Relaxed structures from a DFT study of Mn substituting for Mo at the (112)[1-10] symmetric tilt grain boundary in C11b MoSi2

They can include metastable forms and reference structures, such as a clean host or a free molecule. Learned potentials proposed many of the starting structures, and made any amorphous part.

A periodic cell (MnMo26Si54, net moment 1.1 μB), relaxed in r2SCAN:
81
Lattice="9.6053 0 0 0 9.6053 0 4.8027 4.8027 11.7272" pbc="T T T"
Mn -0.001 0.003 0.001
Mo 3.211 0.002 0
Mo 6.393 0.003 0
Mo -0.001 3.214 0
Mo 3.197 3.199 0
Mo 6.408 3.2 0
Mo 0 6.395 0
Mo 3.196 6.411 0
Mo 6.408 6.411 0
Si 1.574 1.577 1.265
Si 4.802 1.607 1.291
Si 8.031 1.577 1.265
Si 1.604 4.805 1.291
Si 4.802 4.805 1.285
Si 8 4.805 1.291
Si 1.573 8.034 1.264
Si 4.802 8.003 1.291
Si 8.031 8.034 1.264
Si 3.196 3.198 2.617
Si 6.409 3.198 2.617
Si 9.605 3.205 2.614
Si 3.196 6.412 2.617
Si 6.409 6.412 2.617
Si 9.605 6.404 2.613
Si 3.203 9.607 2.614
Si 6.402 9.608 2.614
Si 9.605 9.608 2.596
Mo 4.802 1.604 3.912
Mo 8.01 1.597 3.897
Mo 11.2 1.597 3.897
Mo 4.802 4.805 3.908
Mo 8.003 4.805 3.912
Mo 11.206 4.805 3.912
Mo 4.802 8.006 3.912
Mo 8.01 8.013 3.897
Mo 11.2 8.013 3.897
Si 3.201 3.204 5.196
Si 6.403 3.204 5.196
Si 9.605 3.203 5.195
Si 3.201 6.407 5.196
Si 6.403 6.406 5.196
Si 9.605 6.407 5.195
Si 3.2 9.608 5.195
Si 6.404 9.608 5.195
Si 9.605 9.608 5.195
Si 4.802 4.805 6.533
Si 8.003 4.805 6.533
Si 11.207 4.805 6.533
Si 4.802 8.006 6.533
Si 8.004 8.007 6.532
Si 11.206 8.007 6.532
Si 4.802 11.21 6.533
Si 8.004 11.209 6.532
Si 11.206 11.209 6.532
Mo 3.207 3.211 7.831
Mo 6.397 3.211 7.831
Mo 9.605 3.204 7.816
Mo 3.207 6.4 7.831
Mo 6.397 6.4 7.831
Mo 9.605 6.407 7.816
Mo 3.201 9.608 7.816
Mo 6.403 9.608 7.816
Mo 9.605 9.608 7.82
Si 4.802 4.806 9.132
Si 8.005 4.805 9.114
Si 11.204 4.805 9.114
Si 4.802 8.008 9.114
Si 7.998 8.001 9.111
Si 11.211 8.001 9.111
Si 4.802 11.208 9.114
Si 7.998 11.215 9.111
Si 11.211 11.215 9.111
Si 9.605 6.41 10.437
Si 6.407 9.608 10.437
Si 9.605 9.608 10.443
Si 12.803 9.607 10.437
Si 9.605 12.806 10.437
Si 6.376 6.379 10.463
Si 12.833 6.379 10.464
Si 6.376 12.836 10.464
Si 12.834 12.837 10.464

A periodic cell (MnMo55Si112, net moment 1 μB), relaxed in r2SCAN with the first 20 atoms held:
168
Lattice="9.056 0 0 4.528 9.0347 0 0 0 28.2001" pbc="T T T"
Mo 1.132 0.516 0
Mo 5.66 0.516 0
Mo 5.66 5.033 0
Mo 10.188 5.033 0
Si 3.396 4.014 1.13
Si 7.924 4.014 1.13
Si 7.924 8.532 1.13
Si 12.452 8.532 1.13
Si 5.66 2.734 1.343
Si 10.188 2.734 1.343
Si 5.66 7.251 1.343
Si 10.188 7.251 1.343
Si 5.66 2.734 26.857
Si 10.188 2.734 26.857
Si 5.66 7.251 26.857
Si 10.188 7.251 26.857
Si 3.396 4.014 27.07
Si 7.924 4.014 27.07
Si 7.924 8.532 27.07
Si 12.452 8.532 27.07
Mo 3.396 1.692 2.204
Mo 7.924 1.692 2.203
Mo 3.396 6.209 2.203
Mo 7.924 6.209 2.203
Si 1.132 0.557 2.747
Si 5.66 0.557 2.747
Si 5.66 5.075 2.747
Si 10.188 5.075 2.748
Si 3.396 3.954 3.558
Si 7.924 3.954 3.558
Si 7.923 8.471 3.558
Si 12.452 8.471 3.558
Mo 5.66 2.818 4.094
Mo 10.188 2.818 4.095
Mo 5.66 7.336 4.094
Mo 10.188 7.336 4.094
Si 3.396 1.698 4.745
Si 7.923 1.698 4.745
Si 3.395 6.216 4.746
Si 7.924 6.216 4.746
Si 1.131 0.547 5.414
Si 5.66 0.548 5.415
Si 5.66 5.066 5.415
Si 10.188 5.065 5.414
Mo 3.395 3.951 6.091
Mo 7.924 3.951 6.091
Mo 7.925 8.467 6.092
Mo 12.45 8.467 6.092
Si 5.659 2.831 6.707
Si 10.187 2.83 6.708
Si 5.659 7.347 6.708
Si 10.187 7.347 6.708
Si 3.395 1.681 7.397
Si 7.923 1.681 7.397
Si 3.396 6.197 7.401
Si 7.922 6.197 7.401
Mo 1.131 0.561 8.015
Mo 5.659 0.56 8.02
Mo 5.659 5.08 8.017
Mo 10.187 5.074 8.024
Si 3.398 3.96 8.693
Si 7.921 3.96 8.693
Si 7.924 8.477 8.693
Si 12.451 8.477 8.693
Si 5.659 2.817 9.36
Si 10.187 2.806 9.366
Si 5.659 7.333 9.37
Si 10.187 7.329 9.365
Mo 3.394 1.696 10.008
Mo 7.924 1.696 10.009
Mo 3.39 6.201 10.017
Mo 7.929 6.201 10.018
Si 1.131 0.58 10.543
Si 10.188 5.061 10.543
Si 5.659 0.554 10.55
Si 5.659 5.078 10.553
Si 3.355 3.937 11.365
Si 7.962 3.936 11.366
Si 7.926 8.475 11.36
Si 12.448 8.475 11.36
Mn 10.187 2.795 11.804
Mo 5.659 2.826 11.899
Mo 10.187 7.316 11.901
Mo 5.659 7.369 11.909
Si 3.375 1.803 12.736
Si 7.943 1.803 12.737
Si 3.39 6.295 12.765
Si 7.928 6.295 12.766
Si 1.131 0.582 12.942
Si 10.185 4.878 12.93
Si 5.658 0.496 12.966
Si 5.659 5.031 12.968
Mo 3.432 4.02 14.105
Mo 7.884 4.02 14.106
Mo 7.916 8.537 14.088
Mo 12.458 8.537 14.088
Si 1.13 0.511 15.212
Si 5.658 0.517 15.224
Si 5.659 5.021 15.234
Si 10.186 5.033 15.202
Si 3.398 1.795 15.438
Si 7.92 1.795 15.438
Si 3.396 6.312 15.433
Si 7.923 6.312 15.433
Mo 5.659 2.826 16.308
Mo 10.187 2.834 16.294
Mo 5.659 7.354 16.292
Mo 10.187 7.351 16.288
Si 3.395 3.966 16.842
Si 7.922 3.966 16.843
Si 7.923 8.485 16.839
Si 12.45 8.485 16.84
Si 1.131 0.57 17.644
Si 10.187 5.085 17.644
Si 5.659 0.568 17.65
Si 5.659 5.086 17.653
Mo 3.395 1.703 18.188
Mo 7.924 1.703 18.188
Mo 3.395 6.222 18.185
Mo 7.924 6.222 18.185
Si 5.659 2.822 18.844
Si 10.187 2.822 18.837
Si 5.659 7.342 18.837
Si 10.187 7.339 18.834
Si 3.395 3.973 19.507
Si 7.924 3.973 19.507
Si 7.923 8.49 19.506
Si 12.452 8.489 19.506
Mo 1.131 0.569 20.183
Mo 5.659 0.569 20.184
Mo 5.659 5.087 20.185
Mo 10.187 5.087 20.182
Si 3.395 1.69 20.799
Si 7.924 1.69 20.799
Si 3.395 6.207 20.798
Si 7.924 6.207 20.798
Si 5.659 2.837 21.494
Si 10.187 2.837 21.492
Si 5.659 7.355 21.493
Si 10.187 7.354 21.492
Mo 3.395 3.958 22.109
Mo 7.923 3.958 22.109
Mo 7.924 8.475 22.109
Mo 12.451 8.475 22.109
Si 1.132 0.555 22.784
Si 5.66 0.554 22.785
Si 5.66 5.072 22.785
Si 10.188 5.072 22.784
Si 3.396 1.704 23.454
Si 7.924 1.704 23.454
Si 3.396 6.221 23.454
Si 7.924 6.221 23.454
Mo 5.66 2.823 24.107
Mo 10.188 2.823 24.107
Mo 5.66 7.34 24.107
Mo 10.188 7.34 24.107
Si 3.396 3.958 24.642
Si 7.924 3.958 24.642
Si 7.924 8.475 24.642
Si 12.452 8.475 24.642
Si 1.132 0.56 25.451
Si 5.66 0.56 25.451
Si 5.66 5.078 25.451
Si 10.188 5.077 25.451
Mo 3.396 1.694 25.997
Mo 7.924 1.694 25.997
Mo 3.396 6.211 25.998
Mo 7.924 6.211 25.998

A periodic cell (MnMo55Si112, net moment 1.7 μB), relaxed in r2SCAN with the first 20 atoms held:
168
Lattice="9.056 0 0 4.528 9.0347 0 0 0 28.2001" pbc="T T T"
Mo 1.132 0.516 0
Mo 5.66 0.516 0
Mo 5.66 5.033 0
Mo 10.188 5.033 0
Si 3.396 4.014 1.13
Si 7.924 4.014 1.13
Si 7.924 8.532 1.13
Si 12.452 8.532 1.13
Si 5.66 2.734 1.343
Si 10.188 2.734 1.343
Si 5.66 7.251 1.343
Si 10.188 7.251 1.343
Si 5.66 2.734 26.857
Si 10.188 2.734 26.857
Si 5.66 7.251 26.857
Si 10.188 7.251 26.857
Si 3.396 4.014 27.07
Si 7.924 4.014 27.07
Si 7.924 8.532 27.07
Si 12.452 8.532 27.07
Mo 3.396 1.692 2.2
Mo 7.924 1.692 2.2
Mo 3.396 6.21 2.2
Mo 7.924 6.21 2.2
Si 1.132 0.558 2.746
Si 5.66 0.558 2.746
Si 5.66 5.075 2.746
Si 10.188 5.075 2.746
Si 3.396 3.955 3.556
Si 7.924 3.955 3.555
Si 7.924 8.473 3.555
Si 12.452 8.472 3.556
Mo 5.66 2.819 4.089
Mo 10.188 2.819 4.089
Mo 5.66 7.337 4.089
Mo 10.188 7.337 4.089
Si 3.396 1.7 4.743
Si 7.924 1.699 4.743
Si 3.396 6.217 4.743
Si 7.924 6.217 4.742
Si 1.132 0.549 5.411
Si 5.659 0.549 5.411
Si 5.659 5.067 5.411
Si 10.188 5.067 5.411
Mo 3.395 3.951 6.087
Mo 7.923 3.952 6.086
Mo 7.923 8.469 6.086
Mo 12.451 8.469 6.088
Si 5.659 2.83 6.702
Si 10.187 2.83 6.702
Si 5.659 7.348 6.703
Si 10.187 7.348 6.703
Si 3.395 1.683 7.398
Si 7.923 1.683 7.396
Si 3.395 6.199 7.396
Si 7.923 6.201 7.395
Mo 1.131 0.56 8.01
Mo 5.66 0.56 8.01
Mo 5.659 5.08 8.008
Mo 10.188 5.08 8.008
Si 3.395 3.963 8.693
Si 7.923 3.967 8.688
Si 7.923 8.482 8.691
Si 12.451 8.48 8.691
Si 5.658 2.813 9.349
Si 10.188 2.813 9.35
Si 5.659 7.33 9.357
Si 10.187 7.33 9.357
Mo 3.395 1.693 10.005
Mo 7.923 1.691 10.003
Mo 3.395 6.205 10.015
Mo 7.923 6.217 10.002
Si 1.129 0.556 10.546
Si 5.661 0.556 10.546
Si 5.664 5.072 10.545
Si 10.182 5.073 10.545
Si 3.395 3.951 11.364
Si 7.923 3.962 11.351
Si 7.923 8.476 11.362
Si 12.451 8.469 11.361
Mo 5.675 2.815 11.876
Mo 10.171 2.815 11.876
Mo 5.657 7.331 11.9
Mo 10.188 7.331 11.9
Si 3.395 1.825 12.781
Si 7.923 1.768 12.754
Si 3.395 6.284 12.761
Si 7.923 6.293 12.756
Si 1.146 0.508 12.969
Si 5.643 0.508 12.969
Si 5.676 5.008 12.977
Si 10.169 5.009 12.977
Mn 3.394 4.024 14.1
Mo 7.922 3.976 14.1
Mo 7.922 8.517 14.1
Mo 12.45 8.507 14.1
Si 1.146 0.508 15.231
Si 5.642 0.508 15.231
Si 5.676 5.008 15.223
Si 10.168 5.009 15.223
Si 3.395 1.826 15.418
Si 7.923 1.768 15.446
Si 3.395 6.284 15.439
Si 7.923 6.293 15.444
Mo 5.675 2.815 16.324
Mo 10.171 2.815 16.323
Mo 5.657 7.331 16.3
Mo 10.188 7.331 16.3
Si 3.395 3.951 16.836
Si 7.923 3.962 16.849
Si 7.923 8.476 16.838
Si 12.451 8.469 16.839
Si 1.129 0.556 17.654
Si 5.661 0.556 17.654
Si 5.664 5.073 17.655
Si 10.182 5.073 17.655
Mo 3.395 1.693 18.195
Mo 7.923 1.691 18.197
Mo 3.395 6.205 18.185
Mo 7.923 6.217 18.198
Si 5.659 7.33 18.843
Si 10.187 7.33 18.843
Si 5.658 2.813 18.851
Si 10.188 2.813 18.851
Si 3.395 3.963 19.507
Si 7.923 3.967 19.512
Si 7.923 8.482 19.509
Si 12.451 8.48 19.509
Mo 1.13 0.56 20.19
Mo 5.66 0.56 20.19
Mo 5.658 5.08 20.192
Mo 10.188 5.08 20.192
Si 3.395 1.683 20.802
Si 7.923 1.683 20.804
Si 3.395 6.199 20.804
Si 7.923 6.201 20.805
Si 5.659 2.83 21.498
Si 10.187 2.83 21.498
Si 5.659 7.348 21.497
Si 10.187 7.348 21.497
Mo 3.395 3.951 22.113
Mo 7.923 3.952 22.114
Mo 7.923 8.469 22.114
Mo 12.451 8.469 22.112
Si 1.132 0.549 22.789
Si 5.659 0.549 22.789
Si 5.659 5.067 22.789
Si 10.188 5.067 22.789
Si 3.396 1.7 23.457
Si 7.923 1.7 23.457
Si 3.395 6.217 23.457
Si 7.923 6.217 23.457
Mo 5.659 2.819 24.111
Mo 10.187 2.819 24.111
Mo 5.659 7.337 24.111
Mo 10.188 7.337 24.111
Si 3.396 3.955 24.644
Si 7.924 3.955 24.645
Si 7.924 8.473 24.645
Si 12.452 8.472 24.644
Si 1.132 0.558 25.454
Si 5.66 0.558 25.454
Si 5.66 5.075 25.454
Si 10.188 5.075 25.454
Mo 3.396 1.692 26
Mo 7.924 1.692 26
Mo 3.396 6.21 26
Mo 7.924 6.21 26

A slab (MnMo55Si112, net moment 2.1 μB), relaxed in r2SCAN with the first 20 atoms held:
168
Lattice="9.056 0 0 4.528 9.0347 0 0 0 40.27" pbc="T T F"
Si 5.659 2.78 17.809
Si 10.187 2.78 17.809
Si 5.659 7.297 17.809
Si 10.187 7.297 17.809
Si 3.395 4.061 18.023
Si 7.923 4.061 18.023
Si 7.923 8.578 18.023
Si 12.451 8.578 18.023
Mo 1.131 0.563 19.155
Mo 5.659 0.563 19.155
Mo 5.659 5.081 19.155
Mo 10.187 5.081 19.155
Si 3.395 4.065 20.284
Si 7.923 4.065 20.284
Si 7.923 8.582 20.284
Si 12.451 8.582 20.284
Si 5.659 2.782 20.499
Si 10.187 2.782 20.499
Si 5.659 7.3 20.499
Si 10.187 7.3 20.499
Si 3.307 2.136 6.519
Si 8.009 2.138 6.518
Si 3.388 6.648 6.502
Si 7.928 6.649 6.501
Mo 5.658 2.82 7.292
Mo 5.658 7.319 7.292
Mo 10.186 7.362 7.291
Mn 10.186 2.774 7.438
Si 3.386 3.989 7.926
Si 7.93 3.99 7.926
Si 7.917 8.528 7.905
Si 12.455 8.527 7.907
Si 1.13 0.584 8.444
Si 5.658 0.608 8.434
Si 5.658 5.11 8.431
Si 10.186 5.122 8.385
Mo 3.377 1.738 9.194
Mo 7.94 1.738 9.194
Mo 3.388 6.244 9.185
Mo 7.928 6.245 9.185
Si 5.658 2.849 9.797
Si 5.658 7.36 9.801
Si 10.186 7.367 9.798
Si 10.186 2.851 9.856
Si 3.397 3.996 10.469
Si 7.92 3.996 10.469
Si 7.92 8.513 10.462
Si 12.452 8.513 10.463
Mo 1.13 0.593 11.14
Mo 5.658 0.605 11.124
Mo 5.658 5.118 11.131
Mo 10.186 5.12 11.127
Si 3.39 1.724 11.763
Si 7.926 1.724 11.762
Si 3.394 6.244 11.76
Si 7.922 6.244 11.76
Si 5.658 2.868 12.447
Si 5.658 7.386 12.449
Si 10.186 7.39 12.444
Si 10.186 2.868 12.457
Mo 3.394 3.997 13.075
Mo 7.922 3.997 13.075
Mo 7.926 8.512 13.075
Mo 12.447 8.512 13.075
Si 1.13 0.594 13.729
Si 5.658 0.597 13.728
Si 5.658 5.115 13.73
Si 10.186 5.117 13.728
Si 3.395 1.742 14.413
Si 7.922 1.742 14.413
Si 3.394 6.262 14.41
Si 7.923 6.262 14.41
Mo 5.658 2.866 15.064
Mo 10.186 2.866 15.066
Mo 5.659 7.383 15.066
Mo 10.186 7.383 15.066
Si 3.395 4.002 15.598
Si 7.922 4.002 15.598
Si 7.923 8.518 15.598
Si 12.45 8.518 15.598
Si 1.131 0.604 16.403
Si 5.659 0.604 16.402
Si 5.659 5.122 16.402
Si 10.187 5.123 16.401
Mo 3.395 1.739 16.956
Mo 7.923 1.739 16.956
Mo 3.395 6.256 16.955
Mo 7.922 6.256 16.955
Mo 3.395 1.741 21.355
Mo 7.923 1.741 21.355
Mo 3.395 6.258 21.355
Mo 7.923 6.258 21.355
Si 1.131 0.607 21.903
Si 5.659 0.607 21.903
Si 5.659 5.124 21.903
Si 10.187 5.124 21.903
Si 3.395 4.004 22.71
Si 7.923 4.004 22.71
Si 7.923 8.521 22.71
Si 12.451 8.521 22.71
Mo 5.659 2.869 23.245
Mo 10.186 2.869 23.245
Mo 5.659 7.386 23.245
Mo 10.187 7.386 23.245
Si 3.395 1.748 23.897
Si 7.923 1.748 23.897
Si 3.395 6.266 23.897
Si 7.923 6.266 23.897
Si 1.13 0.6 24.573
Si 5.658 0.6 24.573
Si 5.658 5.118 24.573
Si 10.186 5.118 24.573
Mo 3.394 4.002 25.239
Mo 7.922 4.002 25.239
Mo 7.922 8.519 25.239
Mo 12.45 8.519 25.239
Si 5.658 2.879 25.86
Si 10.186 2.879 25.86
Si 5.658 7.396 25.86
Si 10.186 7.396 25.86
Si 3.394 1.731 26.546
Si 7.922 1.731 26.546
Si 3.394 6.248 26.545
Si 7.922 6.248 26.545
Mo 1.13 0.611 27.176
Mo 5.658 0.611 27.176
Mo 5.658 5.129 27.176
Mo 10.186 5.129 27.176
Si 3.394 4.004 27.838
Si 7.922 4.004 27.838
Si 7.922 8.521 27.838
Si 12.45 8.521 27.838
Si 5.658 2.856 28.502
Si 10.186 2.856 28.502
Si 5.658 7.374 28.502
Si 10.186 7.374 28.502
Mo 3.394 1.735 29.139
Mo 7.922 1.735 29.139
Mo 3.394 6.252 29.139
Mo 7.922 6.252 29.139
Si 1.13 0.609 29.79
Si 5.658 0.609 29.79
Si 5.658 5.126 29.79
Si 10.186 5.126 29.79
Si 3.394 3.981 30.467
Si 7.922 3.981 30.467
Si 7.922 8.498 30.467
Si 12.45 8.498 30.467
Mo 5.658 2.866 31.075
Mo 10.186 2.866 31.075
Mo 5.658 7.383 31.075
Mo 10.186 7.383 31.075
Si 3.394 1.733 31.845
Si 7.922 1.733 31.845
Si 3.394 6.25 31.846
Si 7.922 6.25 31.846
Si 1.13 0.61 32.333
Si 5.658 0.61 32.333
Si 5.658 5.127 32.333
Si 10.186 5.127 32.333
Mo 3.394 3.944 32.977
Mo 7.922 3.944 32.977
Mo 7.922 8.462 32.977
Mo 12.45 8.462 32.977
Si 5.658 3.276 33.77
Si 10.186 3.276 33.77
Si 5.658 7.793 33.77
Si 10.186 7.793 33.77

A slab (MnMo55Si112), relaxed in r2SCAN with the first 20 atoms held:
168
Lattice="9.056 0 0 4.528 9.0347 0 0 0 40.27" pbc="T T F"
Si 5.659 2.78 17.809
Si 10.187 2.78 17.809
Si 5.659 7.297 17.809
Si 10.187 7.297 17.809
Si 3.395 4.061 18.023
Si 7.923 4.061 18.023
Si 7.923 8.578 18.023
Si 12.451 8.578 18.023
Mo 1.131 0.563 19.155
Mo 5.659 0.563 19.155
Mo 5.659 5.081 19.155
Mo 10.187 5.081 19.155
Si 3.395 4.065 20.284
Si 7.923 4.065 20.284
Si 7.923 8.582 20.284
Si 12.451 8.582 20.284
Si 5.659 2.782 20.499
Si 10.187 2.782 20.499
Si 5.659 7.3 20.499
Si 10.187 7.3 20.499
Si 3.396 2.139 6.498
Si 7.924 2.139 6.498
Si 3.395 6.657 6.498
Si 7.923 6.657 6.498
Mo 5.66 2.81 7.292
Mo 10.188 2.81 7.292
Mo 5.66 7.327 7.292
Mo 10.188 7.327 7.292
Si 3.396 3.994 7.931
Si 7.924 3.994 7.931
Si 7.924 8.511 7.931
Si 12.452 8.511 7.931
Si 1.132 0.598 8.425
Si 5.66 0.598 8.425
Si 5.66 5.115 8.425
Si 10.188 5.115 8.425
Mo 3.396 1.732 9.191
Mo 7.924 1.732 9.191
Mo 3.396 6.25 9.191
Mo 7.924 6.25 9.191
Si 5.66 2.846 9.805
Si 10.188 2.846 9.805
Si 5.66 7.364 9.805
Si 10.188 7.364 9.805
Si 3.396 3.994 10.47
Si 7.924 3.994 10.47
Si 7.924 8.511 10.47
Si 12.452 8.511 10.47
Mo 1.132 0.601 11.131
Mo 5.66 0.602 11.131
Mo 5.66 5.119 11.131
Mo 10.188 5.119 11.131
Si 3.396 1.725 11.763
Si 7.923 1.725 11.763
Si 3.396 6.243 11.763
Si 7.923 6.243 11.763
Si 5.659 2.868 12.448
Si 10.187 2.868 12.448
Si 5.659 7.386 12.448
Si 10.187 7.386 12.448
Mo 3.395 3.997 13.074
Mo 7.923 3.997 13.074
Mo 7.923 8.515 13.074
Mo 12.451 8.515 13.074
Si 1.131 0.598 13.729
Si 5.659 0.598 13.729
Si 5.659 5.115 13.729
Si 10.187 5.115 13.729
Si 3.395 1.743 14.412
Si 7.923 1.743 14.412
Si 3.395 6.261 14.412
Si 7.923 6.261 14.412
Mo 5.659 2.867 15.065
Mo 10.187 2.867 15.065
Mo 5.659 7.384 15.065
Mo 10.187 7.384 15.065
Si 3.395 4.002 15.598
Si 7.923 4.002 15.598
Si 7.923 8.519 15.598
Si 12.451 8.519 15.598
Si 1.131 0.605 16.401
Si 5.659 0.605 16.401
Si 5.659 5.122 16.401
Si 10.187 5.122 16.401
Mo 3.395 1.738 16.956
Mo 7.923 1.738 16.956
Mo 3.395 6.256 16.955
Mo 7.923 6.256 16.955
Mo 3.395 1.741 21.356
Mo 7.923 1.741 21.356
Mo 3.395 6.259 21.356
Mo 7.923 6.259 21.356
Si 1.131 0.607 21.903
Si 5.659 0.607 21.902
Si 5.659 5.125 21.902
Si 10.187 5.124 21.902
Si 3.395 4.004 22.709
Si 7.923 4.004 22.709
Si 7.922 8.522 22.709
Si 12.451 8.522 22.709
Mo 5.659 2.87 23.246
Mo 10.187 2.869 23.248
Mo 5.659 7.387 23.247
Mo 10.187 7.387 23.247
Si 3.395 1.749 23.896
Si 7.923 1.749 23.896
Si 3.395 6.267 23.897
Si 7.923 6.267 23.897
Si 1.131 0.602 24.575
Si 5.659 0.601 24.572
Si 5.659 5.119 24.572
Si 10.187 5.117 24.571
Mo 3.394 4.003 25.24
Mo 7.924 4.003 25.24
Mo 7.924 8.52 25.24
Mo 12.45 8.52 25.24
Si 5.659 2.881 25.858
Si 10.187 2.881 25.865
Si 5.659 7.401 25.862
Si 10.187 7.398 25.86
Si 3.393 1.732 26.542
Si 7.925 1.732 26.542
Si 3.397 6.249 26.543
Si 7.921 6.249 26.543
Mo 1.131 0.616 27.179
Mo 5.659 0.614 27.177
Mo 5.659 5.132 27.175
Mo 10.187 5.125 27.184
Si 3.395 4.005 27.831
Si 7.923 4.005 27.831
Si 7.922 8.524 27.835
Si 12.452 8.524 27.835
Si 5.659 2.863 28.499
Si 10.187 2.863 28.535
Si 5.659 7.379 28.506
Si 10.187 7.376 28.499
Mo 3.385 1.742 29.138
Mo 7.933 1.741 29.138
Mo 3.389 6.246 29.14
Mo 7.93 6.246 29.14
Si 1.131 0.647 29.806
Si 5.659 0.612 29.782
Si 5.659 5.13 29.788
Si 10.187 5.115 29.781
Si 3.371 3.97 30.456
Si 7.948 3.97 30.456
Si 7.923 8.498 30.456
Si 12.451 8.498 30.456
Mn 10.187 2.878 31.013
Mo 5.659 2.876 31.054
Mo 5.659 7.404 31.075
Mo 10.187 7.37 31.064
Si 3.383 1.745 31.79
Si 7.935 1.744 31.79
Si 3.385 6.26 31.848
Si 7.933 6.26 31.848
Si 5.659 0.629 32.318
Si 1.131 0.666 32.313
Si 5.66 5.137 32.32
Si 10.187 5.059 32.285
Mo 3.377 3.922 32.938
Mo 7.941 3.922 32.937
Mo 7.92 8.496 32.954
Mo 12.454 8.496 32.954
Si 10.187 3.111 33.608
Si 5.659 7.819 33.749
Si 5.659 3.324 33.783
Si 10.187 7.832 33.77
